Relaxed structures: Fm-3m KCl(100) on P63mc BeO(10-10)

3 cells of KCl(100) on 5 of BeO(10-10), with [011] along [0001]; the film is strained by +1.6% and −1.1% in the plane and +0.2% along its normal. The learned potential PET-MAD placed the film on the substrate, for up to three pairs of terminations. DFT then relaxed up to 6 Å on each side of the interface, with the rest of the substrate held and the rest of the film rigid, and the same atoms of each slab alone.

The interface (70 Be, 18 Cl, 18 K and 70 O atoms), relaxed in r2SCAN+rVV10:
176
Lattice="0 4.3662 0 -13.4435 0 0 0 0 46.08" pbc="T T F"
O -10.756 2.743 6.688
O -8.067 2.743 6.688
O -5.379 2.743 6.688
O -2.69 2.743 6.688
O -0.001 2.743 6.688
Be -10.756 4.226 6.91
Be -8.068 4.226 6.91
Be -5.379 4.226 6.91
Be -2.69 4.226 6.91
Be -0.002 4.226 6.91
Be -12.1 2.197 7.322
Be -9.411 2.197 7.322
Be -6.722 2.197 7.322
Be -4.034 2.197 7.322
Be -1.345 2.197 7.322
O -12.101 0.538 7.388
O -9.412 0.538 7.388
O -6.724 0.538 7.388
O -4.035 0.538 7.388
O -1.346 0.538 7.388
O -12.1 2.722 8.98
O -9.412 2.722 8.98
O -6.723 2.722 8.98
O -4.034 2.722 8.98
O -1.345 2.722 8.98
Be -12.099 4.351 9.011
Be -9.41 4.351 9.011
Be -6.722 4.351 9.011
Be -4.033 4.351 9.011
Be -1.344 4.351 9.011
O -10.755 0.537 9.739
O -8.066 0.537 9.739
O -5.377 0.537 9.739
O -2.689 0.537 9.739
O 0 0.537 9.739
Be -10.755 2.193 9.732
Be -8.066 2.193 9.732
Be -5.378 2.193 9.732
Be -2.689 2.193 9.732
Be 0 2.193 9.732
Be -10.755 0 11.293
Be -8.066 0 11.293
Be -5.377 0 11.293
Be -2.689 0 11.293
Be 0 0 11.293
O -10.755 2.716 11.293
O -8.066 2.716 11.293
O -5.377 2.716 11.293
O -2.689 2.716 11.293
O 0 2.716 11.293
O -12.099 0.533 12.069
O -9.41 0.533 12.069
O -6.722 0.533 12.069
O -4.033 0.533 12.069
O -1.344 0.533 12.069
Be -12.099 2.183 12.069
Be -9.41 2.183 12.069
Be -6.722 2.183 12.069
Be -4.033 2.183 12.069
Be -1.344 2.183 12.069
Be -12.099 0 13.622
Be -9.41 0 13.622
Be -6.722 0 13.622
Be -4.033 0 13.622
Be -1.344 0 13.622
O -12.099 2.716 13.622
O -9.41 2.716 13.622
O -6.722 2.716 13.622
O -4.033 2.716 13.622
O -1.344 2.716 13.622
O -10.755 0.533 14.398
O -8.066 0.533 14.398
O -5.377 0.533 14.398
O -2.689 0.533 14.398
O 0 0.533 14.398
Be -10.755 2.183 14.398
Be -8.066 2.183 14.398
Be -5.377 2.183 14.398
Be -2.689 2.183 14.398
Be 0 2.183 14.398
Be -10.755 0 15.95
Be -8.066 0 15.95
Be -5.377 0 15.95
Be -2.689 0 15.95
Be 0 0 15.95
O -10.755 2.716 15.95
O -8.066 2.716 15.95
O -5.377 2.716 15.95
O -2.689 2.716 15.95
O 0 2.716 15.95
O -12.099 0.533 16.726
O -9.41 0.533 16.726
O -6.722 0.533 16.726
O -4.033 0.533 16.726
O -1.344 0.533 16.726
Be -12.099 2.183 16.726
Be -9.41 2.183 16.726
Be -6.722 2.183 16.726
Be -4.033 2.183 16.726
Be -1.344 2.183 16.726
Be -12.099 0.008 18.286
Be -9.41 0.009 18.286
Be -6.722 0.008 18.288
Be -4.033 0.009 18.286
Be -1.345 0.008 18.286
O -12.091 2.717 18.286
O -9.415 2.719 18.286
O -6.722 2.716 18.286
O -4.029 2.719 18.286
O -1.352 2.717 18.286
O -10.755 0.535 19.042
O -8.067 0.537 19.042
O -5.376 0.536 19.042
O -2.688 0.535 19.042
O 0 0.538 19.038
Be -10.745 2.17 19.043
Be -8.078 2.172 19.023
Be -5.365 2.172 19.023
Be -2.699 2.17 19.042
Be 0 2.172 19.006
O -8.067 2.719 20.627
O -5.377 2.719 20.628
O 0 2.721 20.599
Be -10.745 0.016 20.66
Be -8.084 0.013 20.676
Be -5.359 0.013 20.675
Be -2.699 0.016 20.661
Be 0 0.012 20.68
O -10.753 2.717 20.68
O -2.69 2.717 20.679
Be -12.118 2.062 21.142
Be -6.722 2.054 21.072
Be -1.326 2.062 21.138
O -9.419 0.55 21.334
O -4.025 0.549 21.334
O -12.096 0.561 21.329
O -6.722 0.567 21.331
O -1.347 0.561 21.329
Be -9.388 2.078 21.299
Be -4.054 2.078 21.301
Cl -8.973 2.504 23.699
Cl -4.448 2.504 23.696
K -11.18 0.282 23.796
K -2.241 0.281 23.799
Cl -13.431 2.497 23.811
K -6.71 0.274 23.889
Cl -11.178 0.296 26.924
Cl -6.711 0.297 26.94
Cl -2.245 0.296 26.925
K -13.433 2.478 26.893
K -8.969 2.478 26.892
K -4.455 2.478 26.893
K -11.193 0.296 30.025
K -6.711 0.296 30.025
K -2.23 0.296 30.025
Cl -13.433 2.479 30.025
Cl -8.952 2.479 30.025
Cl -4.471 2.479 30.025
Cl -11.193 0.296 33.151
Cl -6.711 0.296 33.151
Cl -2.23 0.296 33.151
K -13.433 2.479 33.151
K -8.952 2.479 33.151
K -4.471 2.479 33.151
K -11.181 0.303 36.28
K -6.7 0.303 36.28
K -2.219 0.303 36.28
Cl -13.438 2.478 36.278
Cl -8.957 2.478 36.278
Cl -4.476 2.478 36.278
Cl -11.194 0.294 39.4
Cl -6.712 0.294 39.4
Cl -2.231 0.294 39.4
K -13.433 2.479 39.383
K -8.952 2.479 39.383
K -4.471 2.479 39.383

The strained slab of Fm-3m KCl(100) alone (18 Cl and 18 K atoms), relaxed in r2SCAN+rVV10:
36
Lattice="0 4.3662 0 -13.4435 0 0 0 0 28.8" pbc="T T F"
K -11.188 0.3 6.617
K -6.706 0.292 6.625
K -2.225 0.292 6.619
Cl -13.432 2.481 6.596
Cl -8.952 2.484 6.594
Cl -4.468 2.472 6.605
Cl -11.197 0.306 9.714
Cl -6.712 0.3 9.715
Cl -2.232 0.298 9.711
K -13.434 2.482 9.709
K -8.952 2.484 9.709
K -4.465 2.484 9.705
K -11.192 0.293 12.832
K -6.711 0.293 12.832
K -2.23 0.293 12.832
Cl -13.433 2.477 12.832
Cl -8.952 2.477 12.832
Cl -4.471 2.477 12.832
Cl -11.192 0.293 15.958
Cl -6.711 0.293 15.958
Cl -2.23 0.293 15.958
K -13.433 2.477 15.958
K -8.952 2.477 15.958
K -4.471 2.477 15.958
K -11.181 0.301 19.087
K -6.7 0.301 19.087
K -2.219 0.301 19.087
Cl -13.438 2.475 19.085
Cl -8.957 2.475 19.085
Cl -4.476 2.475 19.085
Cl -11.193 0.292 22.207
Cl -6.712 0.292 22.207
Cl -2.231 0.292 22.207
K -13.433 2.477 22.19
K -8.952 2.477 22.19
K -4.471 2.477 22.19
